Relaxed crystal structures

CdIn2GeSb4 (I-42m), relaxed in r2SCAN+rVV10:
{"group": "I-42m", "cell": {"a": 6.449, "c": 12.648}, "sites": [["Cd", "2a", 0, 0, 0], ["In", "4d", 0, 0.5, 0.25], ["Ge", "2b", 0, 0, 0.5], ["Sb", "8i", 0.2391, 0.2391, 0.3804]]}
